Relaxed point defects in CdIr2Se4 (Fd-3m)

Each is one defect in a periodic cell, named by the atoms that it adds and removes. Nearby atoms may have rearranged, and its site needn't be the most stable one. Unless it was free, the lattice is the bulk crystal's, which may come from another functional.

One Se vacancy (Cd8Ir16Se31, charge +2), relaxed in r2SCAN+rVV10:
55
Lattice="0 0 10.6823 0 -10.6823 0 10.6823 0 0" pbc="T T T"
Ir 5.353 -10.675 0.006
Ir 8.004 -8.004 0.018
Ir 0.008 -5.335 0
Ir 2.683 -2.679 0.027
Se 7.833 -10.496 0.184
Se 5.502 -8.195 0.185
Se 2.494 -5.19 0.183
Se 0.194 -2.861 0.193
Cd 1.173 -9.504 1.177
Cd 6.681 -4.01 1.351
Se 5.502 -10.496 2.486
Se 7.77 -8.211 2.47
Se 0.195 -5.182 2.481
Se 2.475 -2.902 2.475
Ir 8.005 -10.663 2.676
Ir 5.338 -8.015 2.666
Ir 2.681 -5.336 2.672
Ir 0.019 -2.682 2.679
Se 5.128 -5.555 2.86
Se 8.209 -2.478 2.868
Se 10.488 -0.2 2.892
Cd 9.318 -6.646 4.035
Cd 4.032 -1.382 4.037
Se 5.128 -7.822 5.125
Se 2.853 -5.544 5.135
Se 10.507 -2.484 5.165
Se 8.198 -0.176 5.168
Ir 2.681 -8.006 5.345
Ir 5.338 -5.348 5.335
Ir 8.023 -2.664 5.348
Ir 0.008 0.001 5.349
Se 2.494 -10.495 5.489
Se 0.196 -8.2 5.498
Se 7.824 -5.143 5.537
Se 5.544 -2.866 5.543
Cd 6.682 -9.329 6.67
Cd 1.354 -4.003 6.678
Se 0.195 -10.488 7.823
Se 2.475 -8.207 7.779
Se 5.545 -5.136 7.816
Se 7.832 -2.853 7.828
Ir 2.684 -10.656 8
Ir 0.019 -8.002 7.997
Ir 8.024 -5.334 8.016
Ir 5.35 -2.659 8.019
Se 8.209 -7.813 8.203
Se 10.507 -5.516 8.198
Se 2.871 -2.468 8.214
Se 5.173 -0.174 8.196
Cd 4.032 -6.644 9.297
Cd 9.351 -1.344 9.338
Se 10.487 -7.791 10.48
Se 8.198 -5.512 10.505
Se 5.173 -2.485 10.505
Se 2.886 -0.196 10.484

One Se vacancy (Cd8Ir16Se31, charge -2, atomic moments summing to 1.6 μB), loosely relaxed in r2SCAN+rVV10:
55
Lattice="0 0 10.6823 0 -10.6823 0 10.6823 0 0" pbc="T T T"
Se 5.524 -8.231 0.145
Se 2.459 -5.17 0.146
Se 7.83 -10.516 0.167
Se 0.175 -2.857 0.17
Cd 6.637 -4.043 1.341
Se 5.523 -10.537 2.448
Cd 2.477 -8.214 2.465
Se 7.832 -8.218 2.46
Se 0.145 -5.161 2.454
Se 2.466 -2.849 2.452
Ir 5.275 -8.068 2.614
Ir 2.613 -5.414 2.618
Ir 10.677 -2.655 2.653
Ir 8.027 -0.006 2.654
Se 5.068 -5.614 2.803
Se 8.195 -2.488 2.828
Se 10.561 -0.127 2.803
Cd 9.349 -6.71 3.971
Cd 3.971 -1.337 3.968
Se 5.068 -7.877 5.068
Se 2.801 -5.605 5.076
Se 10.481 -2.498 5.126
Se 8.179 -0.201 5.13
Ir 2.613 -8.064 5.265
Ir 5.297 -5.389 5.292
Ir 7.989 -2.696 5.311
Ir 10.652 -0.028 5.317
Se 2.46 -10.535 5.513
Se 0.145 -8.224 5.523
Se 7.798 -5.192 5.491
Se 5.496 -2.891 5.493
Cd 6.637 -9.341 6.638
Cd 1.337 -4.041 6.64
Se 0.175 -10.513 7.821
Se 2.466 -8.227 7.83
Se 5.497 -5.189 7.789
Se 7.808 -2.879 7.8
Ir 10.677 -8.031 8.03
Ir 7.989 -5.368 7.988
Ir 5.319 -2.699 7.984
Ir 2.658 -0.014 8.023
Se 8.195 -7.851 8.19
Se 10.481 -5.557 8.18
Se 2.834 -2.492 8.187
Se 5.133 -0.209 8.176
Cd 3.971 -6.713 9.344
Cd 9.35 -1.337 9.343
Se 8.179 -5.553 10.482
Se 5.133 -2.503 10.474
Se 10.563 -7.874 10.557
Ir 10.652 -5.359 10.649
Se 2.804 -0.125 10.558
Ir 5.323 -0.032 10.646
Ir 8.029 -8.03 10.671
Ir 2.658 -2.66 10.664

One Se vacancy (Cd8Ir16Se31, charge -1, atomic moments summing to 0.8 μB), loosely relaxed in r2SCAN+rVV10:
55
Lattice="0 0 10.6823 0 -10.6823 0 10.6823 0 0" pbc="T T T"
Se 5.508 -8.234 0.148
Se 7.823 -10.517 0.164
Se 2.462 -5.207 0.171
Se 0.177 -2.875 0.169
Cd 6.654 -4.039 1.337
Se 5.507 -10.534 2.445
Cd 2.421 -8.259 2.42
Se 7.8 -8.219 2.459
Se 0.135 -5.173 2.465
Se 2.475 -2.915 2.453
Ir 5.219 -8.067 2.617
Ir 2.606 -5.416 2.681
Ir 0.013 -2.663 2.653
Ir 8.018 -0.005 2.651
Se 5.072 -5.602 2.816
Se 8.21 -2.484 2.826
Se 10.559 -0.126 2.789
Cd 9.317 -6.712 3.969
Cd 3.989 -1.358 3.978
Se 5.072 -7.864 5.082
Se 2.81 -5.554 5.128
Se 10.486 -2.487 5.123
Se 8.185 -0.199 5.125
Ir 2.606 -8.001 5.265
Ir 5.304 -5.378 5.301
Ir 7.997 -2.692 5.309
Ir 10.658 -0.018 5.299
Se 2.462 -10.511 5.476
Se 0.135 -8.213 5.51
Se 7.804 -5.185 5.498
Se 5.509 -2.888 5.503
Cd 6.654 -9.345 6.641
Cd 1.307 -4.006 6.674
Se 0.177 -10.514 7.803
Se 2.474 -8.226 7.765
Se 5.509 -5.18 7.792
Se 7.817 -2.879 7.8
Ir 0.012 -8.03 8.022
Ir 7.997 -5.369 7.992
Ir 5.327 -2.694 7.989
Ir 2.664 -0.007 7.995
Se 8.21 -7.853 8.195
Se 10.486 -5.56 8.192
Se 2.842 -2.482 8.197
Se 5.138 -0.206 8.173
Cd 3.989 -6.703 9.323
Cd 9.356 -1.336 9.345
Se 8.185 -5.556 10.485
Se 5.138 -2.506 10.477
Se 2.8 -0.143 10.54
Se 10.56 -7.889 10.557
Ir 5.316 -0.034 10.644
Ir 8.019 -8.031 10.673
Ir 10.658 -5.378 10.659
Ir 2.664 -2.688 10.671

One Se vacancy (Cd8Ir16Se31, charge -3, atomic moments summing to 0.8 μB), loosely relaxed in r2SCAN+rVV10:
55
Lattice="0 0 10.6823 0 -10.6823 0 10.6823 0 0" pbc="T T T"
Se 5.545 -8.245 0.137
Se 7.839 -10.52 0.162
Se 2.452 -5.175 0.171
Se 0.177 -2.856 0.167
Cd 6.613 -4.066 1.362
Se 5.545 -10.545 2.434
Se 2.474 -2.832 2.448
Cd 2.547 -8.186 2.494
Se 7.884 -8.218 2.461
Se 0.132 -5.135 2.464
Ir 5.287 -8.105 2.577
Ir 10.681 -2.638 2.647
Ir 8.039 -0.015 2.646
Ir 2.578 -5.387 2.659
Se 5.034 -5.648 2.795
Se 8.194 -2.494 2.821
Se 10.576 -0.11 2.799
Cd 9.38 -6.725 3.956
Cd 3.965 -1.307 3.959
Se 5.033 -7.884 5.034
Se 2.789 -5.582 5.099
Se 10.48 -2.49 5.12
Se 8.174 -0.2 5.126
Ir 2.577 -8.022 5.293
Ir 5.292 -5.396 5.282
Ir 7.988 -2.699 5.304
Ir 10.646 -0.019 5.316
Se 2.452 -10.511 5.507
Se 0.131 -8.215 5.548
Se 7.8 -5.203 5.48
Se 5.491 -2.894 5.482
Cd 6.612 -9.318 6.614
Cd 1.317 -4.03 6.651
Se 0.177 -10.515 7.822
Se 2.474 -8.231 7.848
Se 5.491 -5.201 7.785
Se 7.806 -2.886 7.794
Ir 10.681 -8.036 8.045
Ir 7.988 -5.375 7.984
Ir 5.318 -2.708 7.976
Ir 2.66 -0.017 8.026
Se 8.194 -7.858 8.185
Se 10.48 -5.563 8.189
Se 2.834 -2.496 8.183
Se 5.137 -0.214 8.164
Cd 9.351 -1.344 9.336
Cd 3.965 -6.721 9.374
Se 8.174 -5.555 10.483
Se 5.137 -2.515 10.469
Se 10.576 -7.879 10.573
Se 2.811 -0.126 10.557
Ir 5.332 -0.043 10.636
Ir 8.039 -8.036 10.664
Ir 10.646 -5.362 10.66
Ir 2.66 -2.657 10.662

One Cd vacancy (Cd7Ir16Se32, charge -2), loosely relaxed in r2SCAN+rVV10:
55
Lattice="0 0 10.6823 0 -10.6823 0 10.6823 0 0" pbc="T T T"
Se 7.83 -10.499 0.18
Se 5.531 -8.203 0.186
Se 2.49 -5.16 0.181
Se 0.188 -2.859 0.186
Cd 6.678 -4.009 1.329
Se 5.534 -10.495 2.48
Se 7.829 -8.204 2.477
Se 0.192 -5.159 2.477
Se 2.481 -2.86 2.48
Ir 5.319 -8.011 2.671
Ir 2.677 -5.37 2.668
Ir 10.677 -2.649 2.67
Ir 8.045 -0.007 2.668
Se 2.804 -7.885 2.795
Se 10.561 -0.136 2.794
Se 5.149 -5.542 2.852
Se 8.208 -2.477 2.851
Cd 9.377 -6.706 3.975
Cd 3.981 -1.31 3.972
Se 5.15 -7.827 5.14
Se 2.852 -5.54 5.141
Se 10.503 -2.477 5.139
Se 8.209 -0.185 5.141
Ir 2.679 -8.013 5.31
Ir 5.341 -5.341 5.337
Ir 8.017 -2.674 5.337
Ir 0.001 -0.007 5.31
Se 2.488 -10.499 5.518
Se 0.192 -8.204 5.521
Se 7.836 -5.167 5.514
Se 5.525 -2.851 5.518
Cd 6.679 -9.352 6.672
Cd 1.341 -4.008 6.673
Se 0.189 -10.495 7.82
Se 2.483 -8.199 7.82
Se 5.525 -5.161 7.828
Se 7.832 -2.853 7.827
Ir 10.679 -8.011 8.031
Ir 8.018 -5.344 8.007
Ir 5.34 -2.671 8.008
Ir 2.673 0 8.031
Se 8.209 -7.83 8.204
Se 10.503 -5.542 8.203
Se 2.854 -2.471 8.208
Se 5.145 -0.185 8.208
Cd 3.983 -6.708 9.37
Cd 9.377 -1.309 9.37
Se 10.559 -7.884 10.543
Se 8.21 -5.539 10.495
Se 5.144 -2.475 10.494
Se 2.792 -0.125 10.552
Ir 8.042 -8.011 10.675
Ir 0.002 -5.369 10.674
Ir 2.673 -2.646 10.679
Ir 5.315 -0.005 10.679

One Cd vacancy (Cd7Ir16Se32, charge -1, atomic moments summing to 0.9 μB), loosely relaxed in r2SCAN+rVV10:
55
Lattice="0 0 10.6823 0 -10.6823 0 10.6823 0 0" pbc="T T T"
Ir 0.01 -5.377 0.006
Se 7.829 -10.507 0.173
Se 5.533 -8.202 0.186
Se 2.495 -5.164 0.189
Se 0.188 -2.86 0.178
Cd 6.672 -4.01 1.326
Se 5.534 -10.494 2.478
Se 7.826 -8.201 2.479
Se 0.191 -5.157 2.485
Se 2.49 -2.855 2.473
Ir 5.318 -8.01 2.67
Ir 2.668 -5.368 2.677
Ir 0.006 -2.644 2.659
Ir 8.048 -0.005 2.657
Se 2.812 -7.884 2.796
Se 8.21 -2.479 2.845
Se 10.546 -0.139 2.799
Se 5.143 -5.54 2.852
Cd 9.356 -6.695 3.985
Cd 3.994 -1.315 3.981
Se 5.143 -7.828 5.14
Se 2.857 -5.531 5.15
Se 10.505 -2.472 5.136
Se 8.212 -0.181 5.137
Ir 0.01 -10.674 5.304
Ir 2.668 -8.003 5.312
Ir 5.346 -5.344 5.336
Ir 8.02 -2.67 5.331
Se 2.495 -10.491 5.516
Se 0.191 -8.195 5.523
Se 7.837 -5.161 5.52
Se 5.529 -2.855 5.52
Cd 6.671 -9.355 6.671
Cd 1.338 -4.006 6.675
Se 0.188 -10.503 7.82
Se 2.49 -8.206 7.826
Se 5.529 -5.16 7.825
Se 7.832 -2.859 7.821
Ir 0.006 -8.022 8.036
Ir 8.02 -5.349 8.01
Ir 5.343 -2.671 8.009
Ir 2.665 -0.007 8.037
Se 8.21 -7.835 8.201
Se 10.505 -5.545 8.208
Se 2.859 -2.477 8.203
Se 5.139 -0.188 8.207
Cd 3.994 -6.699 9.365
Cd 9.361 -1.324 9.356
Se 10.546 -7.881 10.541
Se 8.212 -5.543 10.5
Se 5.139 -2.473 10.492
Se 2.793 -0.12 10.56
Ir 8.047 -8.023 10.675
Ir 2.665 -2.642 10.673
Ir 5.313 -0.003 10.678

One interstitial Se atom (Cd8Ir16Se33, charge -2), relaxed in r2SCAN+rVV10:
57
Lattice="0 0 10.6823 0 -10.6823 0 10.6823 0 0" pbc="T T T"
Ir 8.002 -8.005 0.002
Se 7.812 -10.489 0.193
Se 5.508 -8.237 0.182
Se 2.44 -5.156 0.173
Se 0.182 -2.858 0.194
Cd 1.347 -9.318 1.296
Cd 6.798 -3.859 1.48
Se 5.53 -10.49 2.471
Se 7.811 -8.171 2.477
Se 0.183 -5.138 2.472
Se 2.501 -2.858 2.473
Ir 8.021 -10.647 2.685
Ir 5.335 -8.012 2.679
Ir 2.665 -5.335 2.672
Ir 0.027 -2.647 2.686
Se 2.859 -7.81 2.837
Se 5.158 -5.517 2.907
Se 8.257 -2.414 2.916
Se 10.516 -0.154 2.857
Cd 9.319 -6.627 3.984
Cd 4.032 -1.341 3.991
Se 5.136 -7.806 5.158
Se 2.854 -5.526 5.156
Se 10.516 -2.473 5.179
Se 8.189 -0.151 5.181
Ir 10.675 -10.672 5.34
Ir 2.645 -8.018 5.313
Ir 5.334 -5.332 5.34
Ir 8.021 -2.648 5.365
Se 2.479 -10.513 5.501
Se 0.15 -8.189 5.503
Se 7.813 -5.139 5.525
Se 5.53 -2.859 5.523
Cd 6.635 -9.322 6.691
Cd 1.347 -4.034 6.695
Se 0.151 -10.512 7.823
Se 2.413 -8.249 7.764
Se 5.508 -5.148 7.775
Se 7.811 -2.854 7.842
Ir 10.644 -8.02 7.996
Ir 8.003 -5.33 8.01
Ir 5.334 -2.652 8.002
Ir 2.645 -0.016 7.997
Se 8.168 -7.807 8.207
Se 10.485 -5.528 8.207
Se 2.858 -2.492 8.203
Se 5.136 -0.174 8.208
Cd 3.863 -6.798 9.206
Cd 9.319 -1.346 9.385
Se 10.484 -7.806 10.487
Se 8.229 -5.506 10.509
Se 5.158 -2.426 10.498
Se 2.854 -0.174 10.488
Ir 5.333 -10.673 10.68
Se 5.34 -5.333 10.68
Ir 10.677 -5.333 10.68
Ir 2.664 -2.658 10.678

One interstitial Se atom (Cd8Ir16Se33, charge -1, atomic moments summing to 0.7 μB), relaxed in r2SCAN+rVV10:
57
Lattice="0 0 10.6823 0 -10.6823 0 10.6823 0 0" pbc="T T T"
Ir 5.333 -10.673 0
Ir 8.003 -8.001 0.011
Ir 10.675 -5.332 0.001
Se 7.815 -10.486 0.193
Se 5.516 -8.225 0.21
Se 2.408 -5.157 0.172
Se 0.182 -2.854 0.193
Cd 1.339 -9.327 1.301
Cd 6.851 -3.873 1.465
Se 5.534 -10.501 2.478
Se 7.814 -8.176 2.49
Se 0.182 -5.136 2.478
Se 2.501 -2.863 2.469
Ir 8.023 -10.65 2.682
Ir 5.334 -8.025 2.691
Ir 2.665 -5.344 2.667
Ir 0.026 -2.646 2.682
Se 2.853 -7.822 2.844
Se 5.152 -5.543 2.895
Se 8.26 -2.412 2.92
Se 10.516 -0.155 2.86
Cd 9.328 -6.634 3.993
Cd 4.015 -1.34 3.992
Se 5.135 -7.811 5.168
Se 2.852 -5.527 5.153
Se 10.516 -2.473 5.174
Se 8.191 -0.153 5.176
Ir 10.674 -10.674 5.342
Ir 2.646 -8.016 5.318
Ir 5.333 -5.332 5.341
Ir 8.023 -2.647 5.364
Se 2.475 -10.51 5.502
Se 0.153 -8.192 5.504
Se 7.815 -5.136 5.526
Se 5.533 -2.853 5.512
Cd 6.653 -9.325 6.689
Cd 1.339 -4.03 6.687
Se 0.153 -10.508 7.823
Se 2.407 -8.252 7.762
Se 5.516 -5.121 7.786
Se 7.813 -2.843 7.838
Ir 10.641 -8.016 7.995
Ir 8.003 -5.321 8.012
Ir 5.333 -2.639 7.988
Ir 2.647 -0.014 7.995
Se 8.167 -7.801 8.213
Se 10.486 -5.527 8.205
Se 2.852 -2.488 8.192
Se 5.135 -0.163 8.203
Cd 3.811 -6.79 9.218
Cd 9.328 -1.337 9.379
Se 10.486 -7.81 10.485
Se 8.259 -5.506 10.507
Se 5.151 -2.439 10.47
Se 2.852 -0.177 10.485
Se 5.335 -5.333 10.68
Ir 2.664 -2.662 10.671

One interstitial Cd atom (Cd9Ir16Se32, charge +2), relaxed in r2SCAN+rVV10:
57
Lattice="0 0 10.6823 0 -10.6823 0 10.6823 0 0" pbc="T T T"
Ir 5.337 -10.664 0.006
Cd 5.206 -5.204 0.011
Se 7.828 -10.476 0.199
Se 5.521 -8.192 0.193
Se 2.453 -5.166 0.17
Se 0.19 -2.842 0.199
Cd 1.326 -9.344 1.317
Cd 6.944 -3.892 1.566
Se 5.535 -10.476 2.491
Se 7.819 -8.163 2.485
Se 0.187 -5.132 2.486
Se 2.507 -2.847 2.48
Ir 8.022 -10.631 2.685
Ir 5.333 -8.003 2.674
Ir 2.671 -5.331 2.655
Ir 0.036 -2.646 2.686
Se 2.847 -7.818 2.831
Se 5.158 -5.528 2.866
Se 10.514 -0.155 2.865
Se 8.29 -2.375 2.952
Cd 9.345 -6.652 4.011
Cd 4.012 -1.322 4.01
Se 5.132 -7.818 5.147
Se 2.837 -5.529 5.141
Se 10.516 -2.464 5.176
Se 8.198 -0.152 5.179
Ir 10.675 -10.672 5.339
Ir 2.645 -8.018 5.301
Ir 5.33 -5.327 5.34
Ir 8.025 -2.646 5.378
Se 2.471 -10.511 5.504
Se 0.155 -8.198 5.505
Se 7.826 -5.133 5.535
Se 5.536 -2.838 5.536
Cd 6.653 -9.347 6.667
Cd 1.327 -4.012 6.672
Se 2.376 -8.281 7.729
Se 0.155 -10.509 7.814
Se 5.516 -5.143 7.816
Se 7.818 -2.841 7.848
Ir 10.628 -8.018 7.996
Ir 7.99 -5.328 8.018
Ir 5.333 -2.657 8.013
Ir 2.645 -0.026 7.998
Se 8.157 -7.815 8.193
Se 10.472 -5.534 8.188
Se 2.849 -2.496 8.194
Se 5.134 -0.183 8.196
Cd 3.879 -6.923 9.126
Cd 9.345 -1.322 9.363
Se 10.474 -7.823 10.479
Se 8.19 -5.524 10.493
Se 5.169 -2.459 10.497
Se 2.841 -0.189 10.487
Ir 7.991 -7.994 10.679
Ir 10.662 -5.334 10.674
Ir 2.678 -2.675 10.677

One interstitial Ir atom (Cd8Ir17Se32, charge +2, atomic moments summing to 0.9 μB), loosely relaxed in r2SCAN+rVV10:
57
Lattice="0 0 10.6823 0 -10.6823 0 10.6823 0 0" pbc="T T T"
Se 2.433 -5.203 0.128
Se 7.832 -10.522 0.164
Se 5.531 -8.201 0.155
Se 0.146 -2.877 0.161
Cd 1.307 -9.355 1.299
Cd 7.117 -4.008 1.329
Ir 4.509 -3.975 1.356
Se 7.826 -8.207 2.444
Se 5.544 -10.499 2.454
Se 0.145 -5.169 2.454
Se 2.505 -2.825 2.506
Ir 5.337 -8.034 2.625
Ir 0.003 -2.682 2.648
Ir 8.026 -10.678 2.651
Ir 2.641 -5.378 2.661
Se 2.843 -7.866 2.836
Se 10.515 -0.194 2.84
Se 5.151 -5.613 2.925
Se 8.258 -2.429 2.901
Cd 9.345 -6.716 4.004
Cd 4.066 -1.307 4.024
Se 5.157 -7.85 5.133
Se 10.515 -2.491 5.136
Se 8.211 -0.185 5.145
Se 2.841 -5.546 5.159
Ir 2.674 -8.031 5.315
Ir 5.343 -5.347 5.34
Ir 8.026 -2.678 5.335
Ir 0.011 -0.014 5.317
Se 2.492 -10.509 5.504
Se 0.196 -8.221 5.501
Se 7.831 -5.165 5.491
Se 5.544 -2.877 5.515
Cd 6.68 -9.366 6.647
Cd 1.307 -4.031 6.659
Se 0.196 -10.512 7.792
Se 2.479 -8.222 7.792
Se 5.53 -5.175 7.813
Se 7.826 -2.888 7.806
Ir 10.681 -8.037 7.975
Ir 8.011 -5.371 7.964
Ir 5.337 -2.705 7.98
Ir 2.674 -0.017 7.982
Se 2.843 -2.496 8.148
Se 8.2 -7.859 8.155
Se 10.493 -5.561 8.163
Se 5.157 -0.197 8.164
Cd 4.002 -6.71 9.304
Cd 9.345 -1.328 9.296
Se 8.212 -5.599 10.415
Se 5.151 -2.407 10.401
Se 10.493 -7.85 10.451
Se 2.841 -0.172 10.467
Ir 8.012 -8.049 10.643
Ir 10.65 -5.368 10.646
Ir 2.642 -2.669 10.636
Ir 5.343 -10.674 10.667

Se in place of one Ir atom (Cd8Ir15Se33, charge -1), loosely relaxed in r2SCAN+rVV10:
56
Lattice="0 0 10.6823 0 -10.6823 0 10.6823 0 0" pbc="T T T"
Ir 7.986 -8.005 0.002
Se 2.488 -5.161 0.138
Se 7.823 -10.491 0.191
Se 5.501 -8.197 0.184
Se 0.198 -2.853 0.171
Cd 1.314 -9.375 1.303
Cd 6.662 -4.021 1.365
Se 0.125 -5.143 2.427
Se 5.5 -10.497 2.477
Se 7.773 -8.197 2.481
Se 2.476 -2.876 2.473
Ir 2.58 -5.361 2.619
Ir 7.985 -10.675 2.678
Ir 5.283 -8.015 2.668
Ir -0.001 -2.661 2.659
Se 2.794 -7.85 2.824
Se 5.04 -5.523 2.777
Se 10.476 -0.174 2.848
Se 8.205 -2.477 2.873
Cd 9.363 -6.721 3.958
Cd 4.015 -1.369 4.019
Se 2.052 -5.679 5
Se 10.552 -2.431 5.14
Se 5.04 -7.9 5.158
Se 8.191 -0.141 5.159
Ir 10.681 -10.681 5.333
Ir 2.579 -8.061 5.312
Se 5.339 -5.342 5.335
Ir 8.097 -2.62 5.358
Se 2.488 -10.541 5.521
Se 0.125 -8.25 5.537
Se 5.637 -2.782 5.52
Se 8.626 -5.002 5.675
Cd 6.663 -9.312 6.658
Cd 1.315 -3.96 6.719
Se 0.198 -10.509 7.821
Se 2.475 -8.203 7.798
Se 7.886 -2.829 7.847
Se 5.637 -5.161 7.896
Ir 10.681 -8.022 8.019
Ir 5.398 -2.671 8.011
Ir 2.688 -0.005 8.003
Ir 8.098 -5.318 8.057
Se 8.204 -7.803 8.201
Se 10.552 -5.54 8.246
Se 2.907 -2.483 8.193
Se 5.174 -0.188 8.192
Cd 4.015 -6.661 9.309
Cd 9.364 -1.306 9.372
Se 10.477 -7.826 10.506
Se 8.191 -5.523 10.537
Se 5.174 -2.482 10.494
Se 2.858 -0.193 10.488
Ir 5.341 -10.68 10.675
Ir 10.681 -5.339 10.677
Ir 2.688 -2.68 10.671

Cd in place of one Se atom (Cd9Ir16Se31, charge -2), loosely relaxed in r2SCAN+rVV10:
56
Lattice="0 0 10.6823 0 -10.6823 0 10.6823 0 0" pbc="T T T"
Ir 5.319 -10.659 0.018
Ir 8.009 -7.998 0.007
Ir 2.659 -2.652 0.002
Se 7.803 -10.486 0.194
Se 5.515 -8.173 0.225
Se 2.498 -5.135 0.174
Se 0.179 -2.864 0.195
Cd 1.19 -9.459 1.224
Cd 6.66 -3.998 1.344
Se 5.512 -10.449 2.504
Se 7.89 -8.201 2.48
Se 0.248 -5.171 2.479
Se 2.454 -2.754 2.484
Ir 2.756 -5.296 2.614
Ir 8.007 -10.673 2.682
Cd 2.718 -7.96 2.72
Ir 5.423 -7.951 2.716
Ir 10.663 -2.679 2.678
Se 10.461 -0.229 2.848
Se 5.172 -5.527 2.859
Se 8.173 -2.49 2.873
Cd 9.413 -6.683 3.993
Cd 3.989 -1.293 3.991
Se 5.162 -7.817 5.143
Se 2.875 -5.592 5.083
Se 10.5 -2.493 5.162
Se 8.191 -0.177 5.167
Ir 5.353 -5.338 5.338
Ir 0.002 -0.003 5.331
Ir 2.741 -8.059 5.378
Ir 8.01 -2.666 5.354
Se 2.494 -10.499 5.543
Se 0.242 -8.199 5.51
Se 7.845 -5.158 5.522
Se 5.521 -2.844 5.525
Cd 1.393 -4.061 6.618
Cd 6.652 -9.328 6.673
Se 0.178 -10.486 7.817
Se 5.521 -5.154 7.832
Se 7.825 -2.839 7.841
Se 2.454 -8.196 7.931
Ir 2.658 -10.678 8.027
Ir 10.662 -8.004 8.002
Ir 8.01 -5.326 8.013
Ir 5.338 -2.662 8.017
Se 8.172 -7.808 8.19
Se 10.501 -5.519 8.185
Se 2.851 -2.494 8.186
Se 5.146 -0.176 8.21
Cd 3.99 -6.688 9.382
Cd 9.355 -1.308 9.373
Se 10.464 -7.833 10.451
Se 8.195 -5.514 10.503
Se 5.146 -2.467 10.503
Se 2.835 -0.192 10.486
Ir 0.007 -5.35 10.675

Cd in place of one Se atom (Cd9Ir16Se31, charge -1, atomic moments summing to 0.8 μB), loosely relaxed in r2SCAN+rVV10:
56
Lattice="0 0 10.6823 0 -10.6823 0 10.6823 0 0" pbc="T T T"
Ir 5.32 -10.669 0.009
Ir 7.991 -7.998 0.003
Ir 0.009 -5.361 0.011
Se 7.803 -10.484 0.195
Se 5.495 -8.182 0.219
Se 2.503 -5.179 0.212
Se 0.193 -2.877 0.197
Cd 1.157 -9.518 1.161
Cd 6.665 -4.007 1.35
Se 5.495 -10.458 2.496
Se 7.869 -8.204 2.474
Se 0.224 -5.176 2.501
Se 2.468 -2.796 2.47
Ir 7.991 -10.675 2.68
Cd 2.675 -8.011 2.668
Ir 5.391 -7.969 2.708
Ir 2.723 -5.306 2.695
Ir 10.676 -2.68 2.679
Se 10.454 -0.227 2.839
Se 5.162 -5.527 2.881
Se 8.181 -2.489 2.873
Cd 9.375 -6.676 4.002
Cd 3.998 -1.319 4.003
Se 2.884 -5.529 5.149
Se 5.161 -7.797 5.151
Se 10.506 -2.474 5.161
Se 8.201 -0.166 5.165
Ir 0.009 -10.667 5.317
Ir 2.722 -7.983 5.372
Ir 5.367 -5.321 5.358
Ir 8.021 -2.652 5.356
Se 2.502 -10.466 5.499
Se 0.224 -8.176 5.503
Se 7.855 -5.142 5.536
Se 5.537 -2.835 5.537
Cd 6.664 -9.328 6.671
Cd 1.35 -4.021 6.658
Se 0.193 -10.481 7.801
Se 5.537 -5.141 7.844
Se 7.842 -2.837 7.842
Se 2.468 -8.208 7.883
Ir 10.676 -7.999 7.998
Ir 8.021 -5.323 8.026
Ir 5.356 -2.658 8.021
Ir 2.675 -0.003 7.996
Se 8.182 -7.805 8.19
Se 10.506 -5.517 8.203
Se 2.869 -2.497 8.181
Se 5.158 -0.176 8.201
Cd 3.998 -6.676 9.359
Cd 9.371 -1.308 9.371
Se 10.455 -7.839 10.452
Se 8.201 -5.514 10.512
Se 5.158 -2.477 10.502
Se 2.836 -0.221 10.457
Ir 2.675 -2.682 10.676

Ir in place of one Se atom (Cd8Ir17Se31, charge +1, atomic moments summing to 1.9 μB), relaxed in r2SCAN+rVV10:
56
Lattice="0 0 10.6823 0 -10.6823 0 10.6823 0 0" pbc="T T T"
Se 7.836 -10.491 0.158
Se 5.527 -8.203 0.152
Se 2.488 -5.162 0.155
Se 0.192 -2.853 0.157
Cd 1.376 -9.321 1.33
Cd 6.703 -3.98 1.291
Se 5.527 -10.499 2.446
Se 7.836 -8.185 2.465
Se 0.181 -5.147 2.455
Se 2.495 -2.831 2.451
Ir 8.015 -10.666 2.645
Ir 5.304 -8.01 2.642
Ir 2.669 -5.358 2.649
Ir 0.017 -2.659 2.642
Se 5.167 -5.511 2.83
Se 8.211 -2.47 2.831
Se 10.499 -0.178 2.827
Ir 2.902 -7.766 2.884
Cd 9.35 -6.658 3.995
Cd 4.021 -1.33 3.993
Se 5.167 -7.819 5.14
Se 2.855 -5.503 5.147
Se 10.5 -2.471 5.122
Se 8.202 -0.177 5.128
Ir 0.001 -10.677 5.312
Ir 2.669 -8.001 5.292
Ir 5.347 -5.336 5.313
Ir 8.018 -2.662 5.312
Se 2.487 -10.495 5.488
Se 0.182 -8.195 5.503
Se 7.832 -5.145 5.503
Se 5.537 -2.854 5.504
Cd 6.702 -9.359 6.671
Cd 1.313 -3.98 6.671
Se 0.191 -10.492 7.797
Se 2.497 -8.198 7.818
Se 5.536 -5.145 7.794
Se 7.834 -2.854 7.796
Ir 2.677 -10.677 7.975
Ir 0.019 -8.007 7.991
Ir 8.016 -5.339 7.986
Ir 5.35 -2.666 7.983
Se 8.213 -7.82 8.179
Se 10.499 -5.528 8.178
Se 2.866 -2.476 8.173
Se 5.159 -0.187 8.168
Cd 4.022 -6.659 9.322
Cd 9.354 -1.329 9.324
Se 10.498 -7.823 10.472
Se 8.203 -5.521 10.471
Se 5.159 -2.481 10.463
Se 2.856 -0.19 10.461
Ir 5.347 -0.002 10.648
Ir 8.013 -8.003 10.666
Ir 0.003 -5.338 10.655
Ir 2.678 -2.676 10.654
